Relaxed structures: P63mc CdS(11-20) on P42/mnm Bi2MgO6(100)

2 cells of CdS(11-20) on 2 of Bi2MgO6(100), with [1-10-1] along [010]; the film is strained by +1.6% and −4.5% in the plane and +2.2% along its normal. The learned potential PET-MAD placed the film on the substrate, for up to three pairs of terminations. DFT then relaxed up to 6 Å on each side of the interface, with the rest of the substrate held and the rest of the film rigid, and the same atoms of each slab alone.

The interface (40 Bi, 36 Cd, 20 Mg, 120 O and 36 S atoms), relaxed in r2SCAN+rVV10:
252
Lattice="9.6519 0 0 0 9.7636 0 0 0 57.6" pbc="T T F"
O 0.417 8.367 7.213
O 5.243 8.367 7.213
O 4.295 9.166 7.574
O 9.121 9.166 7.574
O 2.982 6.194 7.776
O 7.808 6.194 7.776
Bi 2.434 7.954 8.636
Bi 7.26 7.954 8.636
Bi 2.457 1.627 8.758
Bi 7.283 1.627 8.758
Mg 2.328 4.993 9.167
Mg 7.154 4.993 9.167
O 1.436 3.274 9.55
O 6.262 3.274 9.55
O 1.54 9.762 9.631
O 6.367 9.762 9.631
O 1.403 6.548 9.817
O 6.229 6.548 9.817
O 3.96 1.64 10.2
O 8.786 1.64 10.2
O 3.859 8.112 10.229
O 8.685 8.112 10.229
O 3.925 4.832 10.264
O 8.751 4.832 10.264
Mg 0.007 9.736 11.154
Mg 4.833 9.736 11.154
Bi 0.037 3.242 11.251
Bi 4.863 3.242 11.251
Bi 4.788 6.547 11.268
Bi 9.614 6.547 11.268
O 0.978 1.598 12.073
O 5.803 1.598 12.073
O 0.997 4.881 12.123
O 5.823 4.881 12.123
O 0.891 8.175 12.183
O 5.717 8.175 12.183
O 3.352 0.003 12.653
O 8.178 0.003 12.653
O 3.339 3.256 12.677
O 8.165 3.256 12.677
O 3.304 6.475 12.701
O 8.13 6.475 12.701
Bi 2.413 1.628 13.646
Bi 7.239 1.628 13.646
Mg 2.413 4.882 13.646
Mg 7.239 4.882 13.646
Bi 2.413 8.135 13.646
Bi 7.239 8.135 13.646
O 1.458 0 14.601
O 6.284 0 14.601
O 1.486 3.273 14.573
O 6.312 3.273 14.573
O 1.486 6.491 14.573
O 6.312 6.491 14.573
O 3.899 1.609 15.132
O 8.725 1.609 15.132
O 3.871 4.882 15.104
O 8.697 4.882 15.104
O 3.899 8.155 15.132
O 8.725 8.155 15.132
Mg 0 0 16.059
Mg 4.826 0 16.059
Bi 0 3.253 16.059
Bi 4.826 3.253 16.059
Bi 0 6.51 16.059
Bi 4.826 6.51 16.059
O 0.927 1.609 16.986
O 5.753 1.609 16.986
O 0.955 4.882 17.014
O 5.781 4.882 17.014
O 0.927 8.155 16.986
O 5.753 8.155 16.986
O 3.368 0 17.517
O 8.194 0 17.517
O 3.34 3.273 17.545
O 8.166 3.273 17.545
O 3.34 6.491 17.545
O 8.166 6.491 17.545
Bi 2.413 1.628 18.472
Bi 7.239 1.628 18.472
Mg 2.413 4.882 18.472
Mg 7.239 4.882 18.472
Bi 2.413 8.135 18.472
Bi 7.239 8.135 18.472
O 1.458 0 19.427
O 6.284 0 19.427
O 1.486 3.273 19.399
O 6.312 3.273 19.399
O 1.486 6.491 19.399
O 6.312 6.491 19.399
O 3.871 4.882 19.93
O 8.697 4.882 19.93
O 3.899 1.609 19.958
O 8.725 1.609 19.958
O 3.899 8.155 19.958
O 8.725 8.155 19.958
Mg 0 0 20.885
Mg 4.826 0 20.885
Bi 0 3.253 20.885
Bi 4.826 3.253 20.885
Bi 0 6.51 20.885
Bi 4.826 6.51 20.885
O 0.927 1.609 21.811
O 5.753 1.609 21.811
O 0.955 4.882 21.84
O 5.781 4.882 21.84
O 0.927 8.155 21.811
O 5.753 8.155 21.811
O 3.368 0 22.343
O 8.194 0 22.343
O 3.34 3.273 22.371
O 8.166 3.273 22.371
O 3.34 6.491 22.371
O 8.166 6.491 22.371
Bi 2.413 1.628 23.298
Bi 7.239 1.628 23.298
Mg 2.413 4.882 23.298
Mg 7.239 4.882 23.298
Bi 2.413 8.135 23.298
Bi 7.239 8.135 23.298
O 1.486 3.273 24.224
O 6.312 3.273 24.224
O 1.486 6.491 24.224
O 6.312 6.491 24.224
O 1.458 0 24.253
O 6.284 0 24.253
O 3.899 1.609 24.784
O 8.725 1.609 24.784
O 3.871 4.882 24.756
O 8.697 4.882 24.756
O 3.899 8.155 24.784
O 8.725 8.155 24.784
Mg 0 0 25.711
Mg 4.826 0 25.711
Bi 0 3.253 25.711
Bi 4.826 3.253 25.711
Bi 0 6.51 25.711
Bi 4.826 6.51 25.711
O 0.926 1.605 26.616
O 5.746 1.6 26.604
O 0.949 8.139 26.635
O 5.769 8.143 26.638
O 0.959 4.881 26.671
O 5.783 4.875 26.675
O 3.41 0.027 27.211
O 8.223 -0.001 27.209
O 3.341 3.279 27.197
O 8.163 3.28 27.2
O 3.382 6.459 27.232
O 8.204 6.466 27.234
Bi 7.205 1.637 28.064
Bi 2.39 1.652 28.096
Bi 2.443 8.112 28.1
Bi 7.253 8.104 28.125
Mg 2.438 4.852 28.215
Mg 7.254 4.863 28.226
O 1.36 3.225 29.013
O 1.441 9.732 29.005
O 6.268 9.749 29.04
O 6.239 3.2 29.052
O 1.532 6.489 29.112
O 6.305 6.503 29.086
O 8.545 1.649 29.633
O 3.811 8.194 29.641
O 3.693 1.719 29.712
O 8.645 8.144 29.673
O 3.892 4.768 29.773
O 8.706 4.825 29.785
Mg 9.522 0.06 30.134
Mg 4.676 0.103 30.158
Bi 0.032 3.095 30.64
Bi 0.086 6.442 30.64
Bi 4.842 6.436 30.611
Bi 4.959 3.142 30.731
O 0.76 1.283 31.417
O 6.067 4.763 31.477
O 5.441 1.298 31.577
O 1.081 4.614 31.592
O 8.177 2.89 32.241
O 3.784 3.758 32.49
Cd 1.967 0.638 33.045
S 3.582 8.523 33.026
S 7.634 7.975 33.061
Cd 5.833 0.011 33.303
Cd 6.664 5.655 33.39
S 3.031 2.906 33.634
S 8.339 3.736 33.604
Cd 1.124 4.546 33.756
Cd 8.937 8.107 35.19
S 0.621 0.529 35.296
Cd 3.451 7.413 35.267
S 1.145 6.319 35.448
S 6.06 1.229 35.51
S 5.238 5.56 35.465
Cd 8.392 2.133 35.599
Cd 4.494 3.176 35.698
Cd 1.854 0.683 37.51
S 8.437 3.775 37.53
Cd 1.076 4.865 37.525
Cd 6.702 5.653 37.532
S 7.793 7.926 37.485
S 3.595 8.613 37.511
S 2.836 3.027 37.587
Cd 5.904 9.593 37.611
S 0.487 0.598 39.648
S 6.035 1.327 39.646
Cd 8.319 2.385 39.645
Cd 4.272 3.174 39.649
S 5.314 5.48 39.648
S 1.209 6.208 39.646
Cd 3.493 7.267 39.645
Cd 9.098 8.056 39.649
Cd 1.859 0.733 41.769
S 2.901 3.039 41.769
S 8.448 3.767 41.766
Cd 1.08 4.826 41.765
Cd 6.685 5.615 41.769
S 7.726 7.921 41.769
S 3.622 8.649 41.766
Cd 5.906 9.707 41.765
S 0.487 0.598 43.889
S 6.035 1.327 43.886
Cd 8.319 2.385 43.885
Cd 4.272 3.174 43.889
S 5.314 5.48 43.889
S 1.209 6.208 43.886
Cd 3.493 7.267 43.885
Cd 9.098 8.056 43.889
Cd 1.912 0.732 45.96
S 2.942 3.042 46.036
S 8.44 3.725 46.029
Cd 1.085 4.778 45.953
Cd 6.738 5.614 45.96
S 7.768 7.923 46.036
S 3.614 8.607 46.029
Cd 5.912 9.66 45.953
S 0.54 0.618 48.087
S 6.006 1.264 48.087
S 5.366 5.5 48.087
S 1.18 6.146 48.087
Cd 8.285 2.344 48.184
Cd 4.318 3.206 48.198
Cd 3.459 7.225 48.184
Cd 9.144 8.088 48.198
Cd 1.061 4.259 49.749
Cd 5.887 9.141 49.749
Cd 2.416 0.755 49.757
Cd 7.242 5.637 49.757
S 3.079 3.041 50.371
S 8.43 3.592 50.356
S 7.905 7.923 50.371
S 3.604 8.474 50.356

The strained slab of P63mc CdS(11-20) alone (36 Cd and 36 S atoms), relaxed in r2SCAN+rVV10:
72
Lattice="9.6519 0 0 0 9.7636 0 0 0 30.24" pbc="T T F"
S 3.083 3.026 6.518
S 8.432 3.581 6.525
S 7.909 7.907 6.519
S 3.606 8.464 6.526
Cd 2.418 0.743 7.13
Cd 1.063 4.248 7.126
Cd 7.245 5.624 7.131
Cd 5.89 9.13 7.127
Cd 8.29 2.33 8.695
Cd 4.321 3.186 8.695
Cd 3.464 7.211 8.695
Cd 9.148 8.068 8.695
S 0.54 0.603 8.8
S 6.01 1.247 8.797
S 5.367 5.484 8.8
S 1.185 6.128 8.797
Cd 1.914 0.705 10.927
S 2.945 3.015 10.856
S 8.445 3.702 10.859
Cd 1.092 4.755 10.924
Cd 6.74 5.587 10.927
S 7.771 7.896 10.856
S 3.619 8.584 10.859
Cd 5.917 9.637 10.924
S 0.493 0.567 12.999
S 6.04 1.296 12.997
Cd 8.324 2.354 12.996
Cd 4.277 3.143 13
S 5.319 5.449 12.999
S 1.214 6.178 12.997
Cd 3.498 7.236 12.996
Cd 9.103 8.025 13
Cd 1.864 0.702 15.12
S 2.905 3.008 15.119
S 8.453 3.737 15.117
Cd 1.085 4.795 15.116
Cd 6.69 5.584 15.12
S 7.731 7.89 15.119
S 3.627 8.619 15.117
Cd 5.911 9.677 15.116
S 0.493 0.567 17.239
S 6.04 1.296 17.237
Cd 8.324 2.354 17.236
Cd 4.277 3.143 17.24
S 5.319 5.449 17.239
S 1.214 6.178 17.237
Cd 3.498 7.236 17.236
Cd 9.103 8.025 17.24
Cd 1.917 0.702 19.311
Cd 1.091 4.748 19.304
Cd 6.743 5.584 19.311
Cd 5.917 9.63 19.304
S 2.947 3.011 19.387
S 8.445 3.694 19.38
S 7.773 7.893 19.387
S 3.619 8.576 19.38
S 0.545 0.588 21.437
S 6.011 1.233 21.438
S 5.371 5.47 21.437
S 1.185 6.115 21.438
Cd 8.29 2.313 21.535
Cd 4.323 3.175 21.548
Cd 3.464 7.195 21.535
Cd 9.149 8.057 21.548
Cd 2.421 0.725 23.108
Cd 1.066 4.229 23.1
Cd 7.247 5.607 23.108
Cd 5.892 9.111 23.1
S 3.084 3.011 23.722
S 8.435 3.562 23.707
S 7.91 7.893 23.722
S 3.609 8.444 23.707

The interface (40 Bi, 36 Cd, 20 Mg, 120 O and 36 S atoms), relaxed in r2SCAN+rVV10:
252
Lattice="9.6519 0 0 0 9.7636 0 0 0 56" pbc="T T F"
O 3.228 0.003 6.574
O 8.054 0.003 6.574
O 3.101 3.218 6.603
O 7.927 3.218 6.603
O 3.107 6.549 6.604
O 7.933 6.549 6.604
Mg 2.482 4.885 7.637
Mg 7.308 4.885 7.637
Bi 2.489 1.655 7.654
Bi 7.315 1.655 7.654
Bi 2.491 8.113 7.654
Bi 7.317 8.113 7.654
O 1.325 0 8.428
O 6.151 0 8.428
O 1.348 3.26 8.507
O 6.174 3.26 8.507
O 1.346 6.506 8.504
O 6.172 6.506 8.504
O 3.851 1.59 9.194
O 8.677 1.59 9.194
O 3.821 4.882 9.152
O 8.647 4.882 9.152
O 3.849 8.175 9.197
O 8.675 8.175 9.197
Mg 0.003 0 10.088
Mg 4.829 0 10.088
Bi 4.823 3.255 10.089
Bi 9.649 3.255 10.089
Bi 4.823 6.511 10.087
Bi 9.649 6.511 10.087
O 0.953 1.609 10.979
O 5.779 1.609 10.979
O 0.958 4.883 11.025
O 5.784 4.883 11.025
O 0.952 8.155 10.981
O 5.778 8.155 10.981
O 3.371 0 11.557
O 8.197 0 11.557
O 3.345 3.265 11.567
O 8.171 3.265 11.567
O 3.345 6.498 11.568
O 8.171 6.498 11.568
Bi 2.413 1.628 12.499
Bi 7.239 1.628 12.499
Mg 2.413 4.882 12.499
Mg 7.239 4.882 12.499
Bi 2.413 8.135 12.499
Bi 7.239 8.135 12.499
O 1.486 3.273 13.425
O 6.312 3.273 13.425
O 1.486 6.491 13.425
O 6.312 6.491 13.425
O 1.458 0 13.453
O 6.284 0 13.453
O 3.899 1.609 13.985
O 8.725 1.609 13.985
O 3.871 4.882 13.957
O 8.697 4.882 13.957
O 3.899 8.155 13.985
O 8.725 8.155 13.985
Mg 0 0 14.912
Mg 4.826 0 14.912
Bi 0 3.253 14.912
Bi 4.826 3.253 14.912
Bi 0 6.51 14.912
Bi 4.826 6.51 14.912
O 0.927 1.609 15.838
O 5.753 1.609 15.838
O 0.927 8.155 15.838
O 5.753 8.155 15.838
O 0.955 4.882 15.866
O 5.781 4.882 15.866
O 3.368 0 16.37
O 8.194 0 16.37
O 3.34 3.273 16.398
O 8.166 3.273 16.398
O 3.34 6.491 16.398
O 8.166 6.491 16.398
Bi 2.413 1.628 17.325
Bi 7.239 1.628 17.325
Mg 2.413 4.882 17.325
Mg 7.239 4.882 17.325
Bi 2.413 8.135 17.325
Bi 7.239 8.135 17.325
O 1.458 0 18.279
O 6.284 0 18.279
O 1.486 3.273 18.252
O 6.312 3.273 18.252
O 1.486 6.491 18.252
O 6.312 6.491 18.252
O 3.899 1.609 18.811
O 8.725 1.609 18.811
O 3.871 4.882 18.783
O 8.697 4.882 18.783
O 3.899 8.155 18.811
O 8.725 8.155 18.811
Mg 0 0 19.738
Mg 4.826 0 19.738
Bi 0 3.253 19.738
Bi 4.826 3.253 19.738
Bi 0 6.51 19.738
Bi 4.826 6.51 19.738
O 0.927 1.609 20.664
O 5.753 1.609 20.664
O 0.955 4.882 20.692
O 5.781 4.882 20.692
O 0.927 8.155 20.664
O 5.753 8.155 20.664
O 3.368 0 21.196
O 8.194 0 21.196
O 3.34 3.273 21.224
O 8.166 3.273 21.224
O 3.34 6.491 21.224
O 8.166 6.491 21.224
Bi 2.413 1.628 22.151
Bi 7.239 1.628 22.151
Mg 2.413 4.882 22.151
Mg 7.239 4.882 22.151
Bi 2.413 8.135 22.151
Bi 7.239 8.135 22.151
O 1.458 0 23.105
O 6.284 0 23.105
O 1.486 3.273 23.077
O 6.312 3.273 23.077
O 1.486 6.491 23.077
O 6.312 6.491 23.077
O 3.899 1.609 23.637
O 8.725 1.609 23.637
O 3.871 4.882 23.609
O 8.697 4.882 23.609
O 3.899 8.155 23.637
O 8.725 8.155 23.637
Mg 0 0 24.564
Mg 4.826 0 24.564
Bi 0 3.253 24.564
Bi 4.826 3.253 24.564
Bi 0 6.51 24.564
Bi 4.826 6.51 24.564
O 0.913 1.624 25.508
O 5.758 1.619 25.517
O 0.942 4.891 25.544
O 5.776 4.894 25.536
O 0.941 8.153 25.472
O 5.726 8.157 25.486
O 3.366 0.088 25.984
O 8.178 9.761 26.027
O 3.361 3.283 26.06
O 8.17 3.295 26.072
O 3.371 6.468 26.067
O 8.184 6.5 26.085
Bi 7.205 8.138 26.943
Bi 2.468 8.18 26.879
Bi 7.249 1.649 26.985
Bi 2.408 1.672 26.997
Mg 2.438 4.853 27.027
Mg 7.223 4.902 27.043
O 1.443 3.247 27.933
O 6.292 3.267 27.947
O 1.589 6.549 27.925
O 1.477 9.747 27.891
O 6.319 6.57 28.006
O 6.31 9.737 27.97
O 3.898 8.253 28.328
O 8.81 8.187 28.365
O 8.618 1.592 28.519
O 3.787 1.67 28.609
O 3.844 4.742 28.634
O 8.563 4.939 28.619
Mg 9.613 0.027 29.172
Bi -0.001 6.492 29.235
Mg 4.76 0.061 29.26
Bi 4.705 6.529 29.409
Bi 4.964 3.179 29.538
Bi 0.095 3.073 29.587
O 5.817 1.486 30.349
O 0.833 1.203 30.416
O 1.178 5.43 30.496
O 5.828 4.815 30.551
O 9.01 7.918 30.907
O 4.332 8.636 30.883
S 3.618 2.874 32.225
Cd 6.485 5.907 32.278
S 5.07 8.404 32.308
Cd 1.385 1.647 32.405
S 8.672 7.297 32.379
Cd 5.568 1.249 32.477
S 9.041 3.314 32.538
Cd 0.783 5.361 32.616
Cd 3.37 8.191 34.212
S 1.483 0.149 34.412
Cd 3.929 4.032 34.433
Cd 8.8 8.967 34.383
S 6.947 0.919 34.538
S 2.25 5.929 34.512
S 6.226 5.074 34.613
Cd 7.964 3.231 34.751
Cd 1.583 1.54 36.536
S 8.671 7.582 36.529
S 4.499 8.276 36.535
Cd 5.54 0.794 36.634
S 3.841 2.662 36.57
Cd 0.793 5.771 36.572
Cd 6.354 6.582 36.641
S 9.514 3.411 36.687
S 1.434 0.223 38.695
S 6.982 0.951 38.697
Cd 8.023 3.257 38.698
Cd 3.976 4.046 38.693
S 6.26 5.104 38.695
S 2.155 5.833 38.697
Cd 3.197 8.139 38.698
Cd 8.802 8.928 38.693
Cd 5.61 0.816 40.818
Cd 1.563 1.605 40.813
S 3.847 2.663 40.815
S 9.395 3.392 40.817
Cd 0.784 5.698 40.818
Cd 6.389 6.487 40.813
S 8.673 7.545 40.815
S 4.569 8.274 40.817
S 1.434 0.223 42.935
S 6.982 0.951 42.937
Cd 8.023 3.257 42.938
Cd 3.976 4.046 42.934
S 6.26 5.104 42.935
S 2.155 5.833 42.937
Cd 3.197 8.139 42.938
Cd 8.802 8.928 42.934
Cd 5.557 0.817 45.009
Cd 1.558 1.652 45.002
Cd 0.731 5.698 45.009
Cd 6.383 6.534 45.002
S 3.855 2.706 45.078
S 9.353 3.389 45.084
S 8.681 7.588 45.078
S 4.527 8.271 45.084
S 1.463 0.285 47.135
S 6.929 0.931 47.135
S 6.289 5.167 47.135
S 2.103 5.812 47.135
Cd 7.977 3.225 47.246
Cd 4.01 4.087 47.233
Cd 3.151 8.107 47.246
Cd 8.835 8.969 47.233
Cd 5.053 0.794 48.805
Cd 1.582 2.171 48.798
Cd 0.227 5.675 48.805
Cd 6.408 7.053 48.798
S 3.865 2.838 49.405
S 9.216 3.389 49.419
S 8.691 7.72 49.405
S 4.39 8.271 49.419
